Relaxed point defects in Zn2As2O7 (C2/c)

Each is one defect in a periodic cell, named by the atoms that it adds and removes. Nearby atoms may have rearranged, and its site needn't be the most stable one. Unless it was free, the lattice is the bulk crystal's, which may come from another functional.

One O vacancy (As24O83Zn24), relaxed in r2SCAN:
131
Lattice="10.0855 4.2112 -0.0005 -11.7705 4.2112 9.5104 -3.3701 0 19.0198" pbc="T T T"
O 9.279 4.095 0.979
Zn 3.027 2.647 1.566
As 7.785 4.218 1.75
O 1.513 1.341 1.967
O -2.368 1.349 2.763
O 4.326 2.732 3.353
O 0.314 2.907 4.226
Zn -1.126 1.561 4.339
As 4.482 4.056 4.363
O -2.617 2.816 4.878
O 5.929 3.646 5.21
O 3.239 4.177 5.485
O 8.423 4.349 5.731
O -6.35 2.918 5.93
As -2.447 4.053 6.003
Zn 2.192 5.773 6.305
As 6.948 4.197 6.528
Zn 2.632 2.726 6.729
O -3.85 4.191 6.921
O -1.263 3.356 7.111
O -3.662 1.352 7.276
O 1.323 4.086 7.27
Zn -5.075 2.642 7.525
O 3.466 5.66 8.094
As -0.082 4.018 8.222
O 3.858 2.919 8.349
O -5.721 4.131 8.769
O -0.513 5.468 8.881
O -8.448 3.687 9.061
Zn -1.926 6.841 9.137
As 3.622 4.38 9.163
O 0.124 2.763 9.317
O -3.424 5.594 9.659
Zn -1.413 1.517 9.84
As -6.973 4.048 9.884
O 5.094 4.766 9.969
O -2.778 2.921 10.092
O 2.356 4.278 10.256
O 7.597 4.1 10.515
O -7.194 5.506 10.693
As -3.272 4.342 10.777
O -6.865 2.745 10.927
Zn 1.353 2.641 11.106
As 6.115 4.234 11.296
O -0.168 1.347 11.472
Zn 1.683 5.775 11.498
O -4.701 4.215 11.665
O 0.248 7.062 11.697
O -2.115 5.01 11.911
O -4.493 7.069 12.028
O 0.477 4.222 12.099
O -4.037 1.353 12.326
Zn -5.903 5.774 12.283
As -10.342 4.206 12.481
Zn -5.556 2.657 12.711
O 2.648 2.758 12.865
As -0.924 4.365 13.028
O 2.981 5.516 13.082
O -11.834 4.094 13.252
O -6.598 4.301 13.535
O -1.38 2.938 13.734
Zn -2.778 1.573 13.924
As 2.757 4.065 13.907
O -9.358 4.677 13.855
O -0.749 5.632 14.119
O -4.294 2.831 14.425
As -7.856 4.339 14.642
O 4.243 3.709 14.718
Zn -2.236 6.888 14.704
O -3.637 5.506 14.849
O 1.507 4.155 15.018
O 6.747 4.32 15.267
O -8.017 2.876 15.445
As -4.132 4.087 15.535
O -7.827 5.62 15.732
Zn 0.457 5.816 15.894
As 5.256 4.21 16.048
Zn 0.837 2.65 16.225
O -0.981 7.179 16.234
O -5.567 4.231 16.411
O -0.583 1.347 16.466
O -2.979 3.416 16.676
O -5.308 1.374 16.813
O -0.37 4.196 16.853
Zn -6.745 2.65 17.065
O -4.869 7.082 17.069
As -11.075 4.421 17.192
Zn -6.356 5.758 17.535
O 1.802 5.669 17.611
O 2.126 2.899 17.835
As -1.769 4.049 17.779
O -12.608 4.326 18.021
O -7.394 4.137 18.307
O -2.213 5.452 18.526
O -10.139 3.662 18.58
As 1.919 4.36 18.643
Zn -3.531 6.897 18.621
O -1.585 2.768 18.857
O -5.076 5.634 19.183
Zn -3.113 1.549 19.374
As -8.689 4.042 19.387
O 3.413 4.721 19.433
O -4.485 2.938 19.587
O 0.681 4.273 19.772
O -8.877 5.51 20.205
As -4.948 4.366 20.282
O -8.534 2.75 20.45
Zn 0.002 5.786 20.973
O -6.367 4.242 21.178
O -1.424 7.057 21.272
O -3.788 4.995 21.436
O -1.19 4.213 21.623
O -6.169 7.08 21.562
Zn -7.589 5.787 21.783
As -11.997 4.229 22.01
Zn -7.246 2.673 22.163
As -2.599 4.336 22.536
O 1.326 5.504 22.57
O -13.484 4.112 22.799
O -8.251 4.296 23.029
O -10.982 4.748 23.337
O -2.445 5.595 23.642
As -9.5 4.38 24.143
Zn -3.954 6.865 24.133
O -5.333 5.49 24.367
O -9.385 5.677 25.194
O -2.682 7.065 25.73
O -6.582 7.087 26.583
As -12.832 4.191 26.752
Zn -8.084 5.766 26.958
O -14.32 4.293 27.538
